Relaxed structures from a DFT study of CH4 adsorbed on Rh(111) precovered with 4.0 CHC per nm²

They can include metastable forms and reference structures, such as a clean host or a free molecule. Learned potentials proposed many of the starting structures, and made any amorphous part.

A slab (C9H8Rh64), relaxed in rev-vdW-DF2 with the first 32 atoms held:
81
Lattice="10.7803 0 0 -5.3901 9.336 0 0 0 25" pbc="T T F"
Rh 0 1.556 6
Rh 2.695 1.556 6
Rh 5.39 1.556 6
Rh 8.085 1.556 6
Rh -1.347 3.89 6
Rh 1.347 3.89 6
Rh 4.043 3.89 6
Rh 6.738 3.89 6
Rh -2.695 6.224 6
Rh 0 6.224 6
Rh 2.695 6.224 6
Rh 5.39 6.224 6
Rh -4.043 8.558 6
Rh -1.348 8.558 6
Rh 1.348 8.558 6
Rh 4.043 8.558 6
Rh 1.347 0.778 8.2
Rh 4.043 0.778 8.2
Rh 6.738 0.778 8.2
Rh 9.433 0.778 8.2
Rh 0 3.112 8.2
Rh 2.695 3.112 8.2
Rh 5.39 3.112 8.2
Rh 8.085 3.112 8.2
Rh -1.347 5.446 8.2
Rh 1.347 5.446 8.2
Rh 4.043 5.446 8.2
Rh 6.738 5.446 8.2
Rh -2.695 7.78 8.2
Rh 0 7.78 8.2
Rh 2.695 7.78 8.2
Rh 5.39 7.78 8.2
Rh 8.076 0.005 10.349
Rh -4.041 7.001 10.337
Rh 2.704 0.009 10.385
Rh 5.394 0.014 10.358
Rh 10.77 0.007 10.36
Rh 1.35 2.348 10.363
Rh 4.057 2.326 10.353
Rh 6.727 2.323 10.357
Rh -1.352 2.358 10.366
Rh -2.691 4.676 10.388
Rh -0.005 4.671 10.39
Rh 2.684 4.658 10.363
Rh 5.386 4.656 10.385
Rh -1.352 6.994 10.388
Rh 1.325 6.994 10.367
Rh 4.032 7.007 10.36
Rh 8.188 1.493 12.546
Rh -0.001 1.593 12.54
Rh 6.736 3.918 12.534
Rh 2.663 6.206 12.538
Rh -1.373 8.545 12.534
Rh 1.454 8.5 12.548
Rh 2.667 1.553 12.584
Rh 1.296 3.921 12.628
Rh 4.031 3.917 12.585
Rh 5.287 6.17 12.562
Rh 4.065 8.544 12.64
Rh -4.047 8.673 12.562
Rh -1.372 3.891 12.696
Rh -2.731 6.245 12.674
Rh -0.012 6.245 12.699
Rh 5.508 1.488 13.445
C 6.661 7.045 13.769
C 7.147 2.467 13.937
C 0.089 8.917 13.938
C 3.895 2.42 13.978
C 2.708 3.104 14.128
C 5.489 7.723 14.099
C 8.011 3.515 14.208
C -0.384 7.644 14.21
H 2.207 3.388 15.061
H 8.144 4.063 15.148
H 5.101 7.953 15.097
H -0.793 7.256 15.15
H 0.325 1.345 15.31
H 9.489 1.183 16.063
C -0.268 1.55 16.214
H -0.294 2.632 16.391
H 0.19 1.044 17.074

A slab (C9H8Rh64), relaxed in rev-vdW-DF2 with the first 32 atoms held:
81
Lattice="10.7803 0 0 -5.3901 9.336 0 0 0 25" pbc="T T F"
Rh 0 1.556 6
Rh 2.695 1.556 6
Rh 5.39 1.556 6
Rh 8.085 1.556 6
Rh -1.347 3.89 6
Rh 1.347 3.89 6
Rh 4.043 3.89 6
Rh 6.738 3.89 6
Rh -2.695 6.224 6
Rh 0 6.224 6
Rh 2.695 6.224 6
Rh 5.39 6.224 6
Rh -4.043 8.558 6
Rh -1.348 8.558 6
Rh 1.348 8.558 6
Rh 4.043 8.558 6
Rh 1.347 0.778 8.2
Rh 4.043 0.778 8.2
Rh 6.738 0.778 8.2
Rh 9.433 0.778 8.2
Rh 0 3.112 8.2
Rh 2.695 3.112 8.2
Rh 5.39 3.112 8.2
Rh 8.085 3.112 8.2
Rh -1.347 5.446 8.2
Rh 1.347 5.446 8.2
Rh 4.043 5.446 8.2
Rh 6.738 5.446 8.2
Rh -2.695 7.78 8.2
Rh 0 7.78 8.2
Rh 2.695 7.78 8.2
Rh 5.39 7.78 8.2
Rh 8.076 0.005 10.349
Rh -4.041 7.001 10.337
Rh 2.704 0.009 10.385
Rh 5.394 0.014 10.358
Rh 10.77 0.007 10.36
Rh 1.351 2.349 10.363
Rh 4.057 2.326 10.353
Rh 6.728 2.323 10.358
Rh -1.352 2.357 10.367
Rh -2.691 4.676 10.388
Rh -0.005 4.671 10.39
Rh 2.684 4.658 10.363
Rh 5.386 4.656 10.385
Rh -1.352 6.994 10.388
Rh 1.325 6.994 10.367
Rh 4.032 7.007 10.36
Rh 8.187 1.493 12.546
Rh -0.001 1.593 12.54
Rh 6.736 3.919 12.534
Rh 2.663 6.206 12.538
Rh -1.373 8.546 12.534
Rh 1.454 8.5 12.548
Rh 2.667 1.553 12.584
Rh 1.296 3.921 12.627
Rh 4.031 3.917 12.585
Rh 5.287 6.17 12.562
Rh 4.065 8.544 12.64
Rh -4.047 8.674 12.561
Rh -1.372 3.891 12.697
Rh -2.732 6.245 12.674
Rh -0.012 6.245 12.699
Rh 5.508 1.489 13.445
C 6.661 7.047 13.769
C 7.146 2.467 13.938
C 0.089 8.917 13.938
C 3.894 2.42 13.979
C 2.706 3.103 14.128
C 5.487 7.722 14.098
C 8.011 3.515 14.209
C -0.383 7.644 14.21
H 2.203 3.386 15.059
H 8.145 4.062 15.149
H 5.097 7.95 15.096
H -0.257 1.81 15.246
H -0.791 7.255 15.15
H 0.983 0.897 16.163
C 0.052 1.473 16.247
H 10.04 0.845 16.675
H 0.213 2.346 16.892

A slab (C9H8Rh64), relaxed in rev-vdW-DF2 with the first 32 atoms held:
81
Lattice="10.7803 0 0 -5.3901 9.336 0 0 0 25" pbc="T T F"
Rh 0 1.556 6
Rh 2.695 1.556 6
Rh 5.39 1.556 6
Rh 8.085 1.556 6
Rh -1.347 3.89 6
Rh 1.347 3.89 6
Rh 4.043 3.89 6
Rh 6.738 3.89 6
Rh -2.695 6.224 6
Rh 0 6.224 6
Rh 2.695 6.224 6
Rh 5.39 6.224 6
Rh -4.043 8.558 6
Rh -1.348 8.558 6
Rh 1.348 8.558 6
Rh 4.043 8.558 6
Rh 1.347 0.778 8.2
Rh 4.043 0.778 8.2
Rh 6.738 0.778 8.2
Rh 9.433 0.778 8.2
Rh 0 3.112 8.2
Rh 2.695 3.112 8.2
Rh 5.39 3.112 8.2
Rh 8.085 3.112 8.2
Rh -1.347 5.446 8.2
Rh 1.347 5.446 8.2
Rh 4.043 5.446 8.2
Rh 6.738 5.446 8.2
Rh -2.695 7.78 8.2
Rh 0 7.78 8.2
Rh 2.695 7.78 8.2
Rh 5.39 7.78 8.2
Rh -4.04 6.998 10.332
Rh 2.708 -0.001 10.359
Rh 5.389 0.013 10.36
Rh 8.078 0.015 10.388
Rh 10.765 0.006 10.356
Rh 4.05 2.324 10.352
Rh 6.718 2.325 10.359
Rh -1.358 2.356 10.373
Rh 1.345 2.353 10.358
Rh -2.687 4.672 10.389
Rh 0 4.671 10.394
Rh 2.686 4.661 10.362
Rh 5.403 4.657 10.384
Rh -1.343 6.992 10.385
Rh 1.33 6.998 10.37
Rh 4.03 7.009 10.36
Rh 2.629 1.538 12.533
Rh -0.006 1.585 12.535
Rh 4.021 3.939 12.542
Rh 2.675 6.217 12.539
Rh -1.407 8.535 12.537
Rh 8.147 1.506 12.59
Rh -1.328 3.913 12.634
Rh 6.727 3.91 12.571
Rh 5.305 6.182 12.559
Rh 1.423 8.508 12.557
Rh 4.058 8.549 12.637
Rh -4.062 8.659 12.557
Rh 1.345 3.882 12.704
Rh -2.711 6.23 12.67
Rh -0.02 6.237 12.683
Rh 5.31 1.51 13.432
C 6.697 7.029 13.776
C 3.666 2.482 13.947
C -0.041 8.947 13.928
C 6.938 2.422 13.952
C 8.102 3.137 14.13
C 5.526 7.705 14.107
C 2.764 3.502 14.211
C 0.332 7.641 14.199
H 8.547 3.448 15.084
H 5.137 7.943 15.102
H 2.592 4.027 15.159
H 0.63 7.213 15.164
H -0.261 1.424 15.272
H 1.319 1.086 16.04
C 0.312 1.488 16.209
H 0.383 2.539 16.516
H -0.196 0.91 16.991

A slab (C9H8Rh64), relaxed in rev-vdW-DF2 with the first 32 atoms held:
81
Lattice="10.7803 0 0 -5.3901 9.336 0 0 0 25" pbc="T T F"
Rh 0 1.556 6
Rh 2.695 1.556 6
Rh 5.39 1.556 6
Rh 8.085 1.556 6
Rh -1.347 3.89 6
Rh 1.347 3.89 6
Rh 4.043 3.89 6
Rh 6.738 3.89 6
Rh -2.695 6.224 6
Rh 0 6.224 6
Rh 2.695 6.224 6
Rh 5.39 6.224 6
Rh -4.043 8.558 6
Rh -1.348 8.558 6
Rh 1.348 8.558 6
Rh 4.043 8.558 6
Rh 1.347 0.778 8.2
Rh 4.043 0.778 8.2
Rh 6.738 0.778 8.2
Rh 9.433 0.778 8.2
Rh 0 3.112 8.2
Rh 2.695 3.112 8.2
Rh 5.39 3.112 8.2
Rh 8.085 3.112 8.2
Rh -1.347 5.446 8.2
Rh 1.347 5.446 8.2
Rh 4.043 5.446 8.2
Rh 6.738 5.446 8.2
Rh -2.695 7.78 8.2
Rh 0 7.78 8.2
Rh 2.695 7.78 8.2
Rh 5.39 7.78 8.2
Rh -4.04 7.001 10.337
Rh 2.704 0.009 10.384
Rh 5.394 0.014 10.358
Rh 8.076 0.005 10.35
Rh 10.77 0.007 10.36
Rh 1.35 2.349 10.363
Rh 4.056 2.326 10.352
Rh 6.728 2.323 10.358
Rh -1.352 2.357 10.367
Rh -2.69 4.676 10.388
Rh -0.005 4.671 10.39
Rh 2.684 4.658 10.362
Rh 5.387 4.656 10.384
Rh -1.352 6.994 10.388
Rh 1.325 6.994 10.367
Rh 4.032 7.007 10.36
Rh 8.19 1.492 12.548
Rh -0.001 1.592 12.538
Rh 6.736 3.919 12.535
Rh 2.664 6.206 12.538
Rh -1.373 8.544 12.534
Rh 1.455 8.499 12.548
Rh 2.665 1.551 12.583
Rh 1.297 3.919 12.63
Rh 4.031 3.917 12.582
Rh 5.288 6.169 12.56
Rh 4.067 8.544 12.643
Rh -4.047 8.674 12.56
Rh -1.37 3.89 12.697
Rh -2.732 6.245 12.676
Rh -0.012 6.244 12.698
Rh 5.505 1.488 13.44
C 6.659 7.047 13.767
C 7.141 2.465 13.936
C 0.088 8.917 13.936
C 3.891 2.418 13.972
C 2.706 3.106 14.128
C 5.489 7.729 14.097
C 8.015 3.505 14.208
C -0.381 7.643 14.209
H 2.214 3.395 15.064
H 5.101 7.952 15.098
H 8.154 4.046 15.151
H -0.786 7.254 15.15
H 4.358 5.28 15.924
H 5.314 3.813 16.283
H 6.097 5.423 16.304
C 5.176 4.872 16.532
H 4.938 4.978 17.597

A slab (C9H8Rh64), relaxed in rev-vdW-DF2 with the first 32 atoms held:
81
Lattice="10.7803 0 0 -5.3901 9.336 0 0 0 25" pbc="T T F"
Rh 0 1.556 6
Rh 2.695 1.556 6
Rh 5.39 1.556 6
Rh 8.085 1.556 6
Rh -1.347 3.89 6
Rh 1.347 3.89 6
Rh 4.043 3.89 6
Rh 6.738 3.89 6
Rh -2.695 6.224 6
Rh 0 6.224 6
Rh 2.695 6.224 6
Rh 5.39 6.224 6
Rh -4.043 8.558 6
Rh -1.348 8.558 6
Rh 1.348 8.558 6
Rh 4.043 8.558 6
Rh 1.347 0.778 8.2
Rh 4.043 0.778 8.2
Rh 6.738 0.778 8.2
Rh 9.433 0.778 8.2
Rh 0 3.112 8.2
Rh 2.695 3.112 8.2
Rh 5.39 3.112 8.2
Rh 8.085 3.112 8.2
Rh -1.347 5.446 8.2
Rh 1.347 5.446 8.2
Rh 4.043 5.446 8.2
Rh 6.738 5.446 8.2
Rh -2.695 7.78 8.2
Rh 0 7.78 8.2
Rh 2.695 7.78 8.2
Rh 5.39 7.78 8.2
Rh -4.04 6.997 10.333
Rh 5.39 0.014 10.36
Rh 8.071 0.009 10.395
Rh 10.769 0.003 10.357
Rh 1.35 2.347 10.357
Rh 4.053 2.325 10.352
Rh 6.723 2.326 10.358
Rh -1.354 2.352 10.367
Rh -2.685 4.67 10.386
Rh 0.003 4.667 10.385
Rh 2.688 4.661 10.358
Rh 5.402 4.656 10.383
Rh -1.347 6.988 10.381
Rh 1.328 6.997 10.369
Rh 4.031 7.01 10.358
Rh -2.676 9.328 10.374
Rh 2.635 1.537 12.539
Rh 0.004 1.581 12.532
Rh 4.016 3.948 12.542
Rh 2.666 6.227 12.536
Rh 8.164 1.513 12.584
Rh -1.33 3.904 12.634
Rh 6.733 3.933 12.559
Rh -0.012 6.211 12.638
Rh 5.297 6.183 12.557
Rh -1.389 8.528 12.553
Rh 1.434 8.513 12.576
Rh 4.062 8.551 12.646
Rh -4.056 8.656 12.56
Rh 1.341 3.888 12.686
Rh -2.723 6.23 12.672
Rh 5.345 1.565 13.4
C 6.681 7.03 13.778
C 3.685 2.483 13.941
C 6.97 2.469 13.928
C 0.031 9.037 13.916
C 8.158 3.133 14.141
C 5.51 7.709 14.109
C 2.75 3.472 14.202
C -0.101 7.686 14.15
H 8.595 3.406 15.109
H -0.225 7.196 15.124
H 5.119 7.935 15.106
H 2.542 3.973 15.156
H 0.017 4.651 15.488
C -0.079 4.711 16.581
H -1.038 5.177 16.842
H -0.034 3.701 17.008
H 0.742 5.314 16.99
